Relaxed structures: Sc4Se3SCl4

Biaxial strain was applied to Sc4Se3SCl4 in the (001) plane. Positive strain is tensile. Indices refer to the conventional cell of the ordered crystal (Fmm2). The atoms and the rest of the lattice relaxed, so that the only stress is the imposed one.

Sc4Se3SCl4 (Fmm2), relaxed in r2SCAN+D3(BJ) (our DFT code):
{"group": "Fmm2", "cell": {"a": 7.442, "b": 10.567, "c": 14.758}, "sites": [["Cl", "4a", 0, 0, 0.4344], ["Cl", "4a", 0, 0, 0.9351], ["Cl", "8b", 0.25, 0.25, 0.0644], ["S", "4a", 0, 0, 0.6986], ["Sc", "8c", 0, 0.244, 0.6772], ["Sc", "8d", 0.2489, 0, 0.8208], ["Se", "4a", 0, 0, 0.1898], ["Se", "8b", 0.25, 0.25, 0.3086]]}

Sc4Se3SCl4 (Fmm2), relaxed in HSE06+D3(BJ) (our DFT code):
{"group": "Fmm2", "cell": {"a": 7.37, "b": 10.491, "c": 14.459}, "sites": [["Cl", "4a", 0, 0, 0.062], ["Cl", "4a", 0, 0, 0.5623], ["Cl", "8b", 0.25, 0.25, 0.4387], ["S", "4a", 0, 0, 0.3024], ["Sc", "8c", 0, 0.2438, 0.3241], ["Sc", "8d", 0.2491, 0, 0.178], ["Se", "4a", 0, 0, 0.8115], ["Se", "8b", 0.25, 0.25, 0.1902]]}

Sc4Se3SCl4 (Fmm2), relaxed in LDA (CP2K):
{"group": "Fmm2", "cell": {"a": 7.284, "b": 10.406, "c": 14.336}, "sites": [["Cl", "4a", 0, 0, 0.4367], ["Cl", "4a", 0, 0, 0.9363], ["Cl", "8b", 0.25, 0.25, 0.0626], ["S", "4a", 0, 0, 0.1954], ["Sc", "8c", 0, 0.2441, 0.1778], ["Sc", "8d", 0.2491, 0, 0.32], ["Se", "4a", 0, 0, 0.6858], ["Se", "8b", 0.25, 0.25, 0.3125]]}

Sc4Se3SCl4 (Fmm2), -2% biaxial strain in the (001) plane, relaxed in r2SCAN+D3(BJ) (our DFT code):
{"group": "Fmm2", "cell": {"a": 7.293, "b": 10.356, "c": 14.949}, "sites": [["Cl", "4a", 0, 0, 0.0648], ["Cl", "4a", 0, 0, 0.5641], ["Cl", "8b", 0.25, 0.25, 0.4364], ["S", "4a", 0, 0, 0.8009], ["Sc", "8c", 0, 0.244, 0.8236], ["Sc", "8d", 0.249, 0, 0.6783], ["Se", "4a", 0, 0, 0.3099], ["Se", "8b", 0.25, 0.25, 0.1919]]}

Sc4Se3SCl4 (Fmm2), -2% biaxial strain in the (001) plane, relaxed in rVV10 (our DFT code):
{"group": "Fmm2", "cell": {"a": 7.357, "b": 10.461, "c": 14.913}, "sites": [["Cl", "4a", 0, 0, 0.4375], ["Cl", "4a", 0, 0, 0.938], ["Cl", "8b", 0.25, 0.25, 0.0614], ["S", "4a", 0, 0, 0.6983], ["Sc", "8c", 0, 0.2434, 0.6753], ["Sc", "8d", 0.2491, 0, 0.8225], ["Se", "4a", 0, 0, 0.1887], ["Se", "8b", 0.25, 0.25, 0.3095]]}

Sc4Se3SCl4 (Fmm2), -2% biaxial strain in the (001) plane, relaxed in HSE06+D3(BJ) (our DFT code):
{"group": "Fmm2", "cell": {"a": 7.223, "b": 10.28, "c": 14.635}, "sites": [["Cl", "4a", 0, 0, 0.4389], ["Cl", "4a", 0, 0, 0.9386], ["Cl", "8b", 0.25, 0.25, 0.0604], ["S", "4a", 0, 0, 0.1981], ["Sc", "8c", 0, 0.2438, 0.1751], ["Sc", "8d", 0.2492, 0, 0.3229], ["Se", "4a", 0, 0, 0.6888], ["Se", "8b", 0.25, 0.25, 0.3094]]}

Sc4Se3SCl4 (Fmm2), -2% biaxial strain in the (001) plane, relaxed in LDA (CP2K):
{"group": "Fmm2", "cell": {"a": 7.139, "b": 10.196, "c": 14.52}, "sites": [["Cl", "4a", 0, 0, 0.4369], ["Cl", "4a", 0, 0, 0.9372], ["Cl", "8b", 0.25, 0.25, 0.062], ["S", "4a", 0, 0, 0.6957], ["Sc", "8c", 0, 0.2443, 0.6773], ["Sc", "8d", 0.2492, 0, 0.8205], ["Se", "4a", 0, 0, 0.186], ["Se", "8b", 0.25, 0.25, 0.3122]]}

Sc4Se3SCl4 (Fmm2), -1% biaxial strain in the (001) plane, relaxed in r2SCAN+D3(BJ) (our DFT code):
{"group": "Fmm2", "cell": {"a": 7.368, "b": 10.461, "c": 14.848}, "sites": [["Cl", "4a", 0, 0, 0.0651], ["Cl", "4a", 0, 0, 0.5645], ["Cl", "8b", 0.25, 0.25, 0.436], ["S", "4a", 0, 0, 0.8012], ["Sc", "8c", 0, 0.244, 0.8232], ["Sc", "8d", 0.249, 0, 0.6788], ["Se", "4a", 0, 0, 0.3101], ["Se", "8b", 0.25, 0.25, 0.1916]]}

Sc4Se3SCl4 (Fmm2), -1% biaxial strain in the (001) plane, relaxed in rVV10 (our DFT code):
{"group": "Fmm2", "cell": {"a": 7.432, "b": 10.568, "c": 14.809}, "sites": [["Cl", "4a", 0, 0, 0.0629], ["Cl", "4a", 0, 0, 0.5623], ["Cl", "8b", 0.25, 0.25, 0.4383], ["S", "4a", 0, 0, 0.802], ["Sc", "8c", 0, 0.2434, 0.8243], ["Sc", "8d", 0.249, 0, 0.6779], ["Se", "4a", 0, 0, 0.3115], ["Se", "8b", 0.25, 0.25, 0.1902]]}

Sc4Se3SCl4 (Fmm2), -1% biaxial strain in the (001) plane, relaxed in HSE06+D3(BJ) (our DFT code):
{"group": "Fmm2", "cell": {"a": 7.297, "b": 10.385, "c": 14.547}, "sites": [["Cl", "4a", 0, 0, 0.4385], ["Cl", "4a", 0, 0, 0.9382], ["Cl", "8b", 0.25, 0.25, 0.0608], ["S", "4a", 0, 0, 0.1978], ["Sc", "8c", 0, 0.2438, 0.1755], ["Sc", "8d", 0.2492, 0, 0.3224], ["Se", "4a", 0, 0, 0.6886], ["Se", "8b", 0.25, 0.25, 0.3096]]}

Sc4Se3SCl4 (Fmm2), -1% biaxial strain in the (001) plane, relaxed in LDA (CP2K):
{"group": "Fmm2", "cell": {"a": 7.212, "b": 10.3, "c": 14.424}, "sites": [["Cl", "4a", 0, 0, 0.0634], ["Cl", "4a", 0, 0, 0.563], ["Cl", "8b", 0.25, 0.25, 0.4377], ["S", "4a", 0, 0, 0.8044], ["Sc", "8c", 0, 0.2442, 0.8224], ["Sc", "8d", 0.2491, 0, 0.6798], ["Se", "4a", 0, 0, 0.3141], ["Se", "8b", 0.25, 0.25, 0.1876]]}

Sc4Se3SCl4 (Fmm2), +1% biaxial strain in the (001) plane, relaxed in r2SCAN+D3(BJ) (our DFT code):
{"group": "Fmm2", "cell": {"a": 7.517, "b": 10.673, "c": 14.678}, "sites": [["Cl", "4a", 0, 0, 0.0661], ["Cl", "4a", 0, 0, 0.5654], ["Cl", "8b", 0.25, 0.25, 0.4351], ["S", "4a", 0, 0, 0.8015], ["Sc", "8c", 0, 0.244, 0.8225], ["Sc", "8d", 0.2489, 0, 0.6796], ["Se", "4a", 0, 0, 0.3103], ["Se", "8b", 0.25, 0.25, 0.1913]]}

Sc4Se3SCl4 (Fmm2), +1% biaxial strain in the (001) plane, relaxed in rVV10 (our DFT code):
{"group": "Fmm2", "cell": {"a": 7.583, "b": 10.781, "c": 14.63}, "sites": [["Cl", "4a", 0, 0, 0.4369], ["Cl", "4a", 0, 0, 0.9363], ["Cl", "8b", 0.25, 0.25, 0.0626], ["S", "4a", 0, 0, 0.1977], ["Sc", "8c", 0, 0.2432, 0.1763], ["Sc", "8d", 0.249, 0, 0.3214], ["Se", "4a", 0, 0, 0.6884], ["Se", "8b", 0.25, 0.25, 0.3101]]}

Sc4Se3SCl4 (Fmm2), +1% biaxial strain in the (001) plane, relaxed in HSE06+D3(BJ) (our DFT code):
{"group": "Fmm2", "cell": {"a": 7.444, "b": 10.595, "c": 14.387}, "sites": [["Cl", "4a", 0, 0, 0.0628], ["Cl", "4a", 0, 0, 0.5625], ["Cl", "8b", 0.25, 0.25, 0.4381], ["S", "4a", 0, 0, 0.8025], ["Sc", "8c", 0, 0.2438, 0.8237], ["Sc", "8d", 0.249, 0, 0.6784], ["Se", "4a", 0, 0, 0.3115], ["Se", "8b", 0.25, 0.25, 0.1901]]}

Sc4Se3SCl4 (Fmm2), +1% biaxial strain in the (001) plane, relaxed in LDA (CP2K):
{"group": "Fmm2", "cell": {"a": 7.358, "b": 10.509, "c": 14.256}, "sites": [["Cl", "4a", 0, 0, 0.4363], ["Cl", "4a", 0, 0, 0.9359], ["Cl", "8b", 0.25, 0.25, 0.0631], ["S", "4a", 0, 0, 0.1954], ["Sc", "8c", 0, 0.244, 0.178], ["Sc", "8d", 0.2491, 0, 0.3197], ["Se", "4a", 0, 0, 0.6859], ["Se", "8b", 0.25, 0.25, 0.3125]]}

Sc4Se3SCl4 (Fmm2), +2% biaxial strain in the (001) plane, relaxed in r2SCAN+D3(BJ) (our DFT code):
{"group": "Fmm2", "cell": {"a": 7.591, "b": 10.778, "c": 14.603}, "sites": [["Cl", "4a", 0, 0, 0.4342], ["Cl", "4a", 0, 0, 0.9334], ["Cl", "8b", 0.25, 0.25, 0.0654], ["S", "4a", 0, 0, 0.1984], ["Sc", "8c", 0, 0.2439, 0.1779], ["Sc", "8d", 0.2489, 0, 0.32], ["Se", "4a", 0, 0, 0.6897], ["Se", "8b", 0.25, 0.25, 0.3088]]}

Sc4Se3SCl4 (Fmm2), +2% biaxial strain in the (001) plane, relaxed in rVV10 (our DFT code):
{"group": "Fmm2", "cell": {"a": 7.658, "b": 10.888, "c": 14.552}, "sites": [["Cl", "4a", 0, 0, 0.4365], ["Cl", "4a", 0, 0, 0.9359], ["Cl", "8b", 0.25, 0.25, 0.063], ["S", "4a", 0, 0, 0.1976], ["Sc", "8c", 0, 0.2431, 0.1767], ["Sc", "8d", 0.249, 0, 0.321], ["Se", "4a", 0, 0, 0.6884], ["Se", "8b", 0.25, 0.25, 0.3101]]}

Sc4Se3SCl4 (Fmm2), +2% biaxial strain in the (001) plane, relaxed in HSE06+D3(BJ) (our DFT code):
{"group": "Fmm2", "cell": {"a": 7.518, "b": 10.7, "c": 14.319}, "sites": [["Cl", "4a", 0, 0, 0.0634], ["Cl", "4a", 0, 0, 0.563], ["Cl", "8b", 0.25, 0.25, 0.4376], ["S", "4a", 0, 0, 0.8025], ["Sc", "8c", 0, 0.2438, 0.8234], ["Sc", "8d", 0.249, 0, 0.6788], ["Se", "4a", 0, 0, 0.3115], ["Se", "8b", 0.25, 0.25, 0.1901]]}

Sc4Se3SCl4 (Fmm2), +2% biaxial strain in the (001) plane, relaxed in LDA (CP2K):
{"group": "Fmm2", "cell": {"a": 7.431, "b": 10.613, "c": 14.183}, "sites": [["Cl", "4a", 0, 0, 0.4358], ["Cl", "4a", 0, 0, 0.9355], ["Cl", "8b", 0.25, 0.25, 0.0635], ["S", "4a", 0, 0, 0.1954], ["Sc", "8c", 0, 0.2439, 0.1782], ["Sc", "8d", 0.2491, 0, 0.3195], ["Se", "4a", 0, 0, 0.686], ["Se", "8b", 0.25, 0.25, 0.3124]]}

Sc4Se3SCl4 (Fmm2), +2% biaxial strain in the (001) plane, other dimensions held, relaxed in r2SCAN+D3(BJ) (our DFT code):
{"group": "Fmm2", "cell": {"a": 7.591, "b": 10.778, "c": 14.757}, "sites": [["Cl", "4a", 0, 0, 0.4327], ["Cl", "4a", 0, 0, 0.9318], ["Cl", "8b", 0.25, 0.25, 0.067], ["S", "4a", 0, 0, 0.1991], ["Sc", "8c", 0, 0.244, 0.1784], ["Sc", "8d", 0.2488, 0, 0.3195], ["Se", "4a", 0, 0, 0.6904], ["Se", "8b", 0.25, 0.25, 0.3081]]}

Sc4Se3SCl4 (Fmm2), +2% biaxial strain in the (001) plane, other dimensions held, relaxed in rVV10 (our DFT code):
{"group": "Fmm2", "cell": {"a": 7.658, "b": 10.888, "c": 14.715}, "sites": [["Cl", "4a", 0, 0, 0.435], ["Cl", "4a", 0, 0, 0.9342], ["Cl", "8b", 0.25, 0.25, 0.0646], ["S", "4a", 0, 0, 0.1983], ["Sc", "8c", 0, 0.2432, 0.1772], ["Sc", "8d", 0.2489, 0, 0.3205], ["Se", "4a", 0, 0, 0.6891], ["Se", "8b", 0.25, 0.25, 0.3094]]}

Sc4Se3SCl4 (Fmm2), +2% biaxial strain in the (001) plane, other dimensions held, relaxed in HSE06+D3(BJ) (our DFT code):
{"group": "Fmm2", "cell": {"a": 7.518, "b": 10.7, "c": 14.461}, "sites": [["Cl", "4a", 0, 0, 0.0648], ["Cl", "4a", 0, 0, 0.5643], ["Cl", "8b", 0.25, 0.25, 0.4362], ["S", "4a", 0, 0, 0.8019], ["Sc", "8c", 0, 0.2437, 0.8229], ["Sc", "8d", 0.249, 0, 0.6792], ["Se", "4a", 0, 0, 0.3109], ["Se", "8b", 0.25, 0.25, 0.1907]]}

Sc4Se3SCl4 (Fmm2), +2% biaxial strain in the (001) plane, other dimensions held, relaxed in LDA (CP2K):
{"group": "Fmm2", "cell": {"a": 7.431, "b": 10.613, "c": 14.338}, "sites": [["Cl", "4a", 0, 0, 0.4343], ["Cl", "4a", 0, 0, 0.9337], ["Cl", "8b", 0.25, 0.25, 0.0651], ["S", "4a", 0, 0, 0.1961], ["Sc", "8c", 0, 0.244, 0.1788], ["Sc", "8d", 0.249, 0, 0.319], ["Se", "4a", 0, 0, 0.6867], ["Se", "8b", 0.25, 0.25, 0.3117]]}
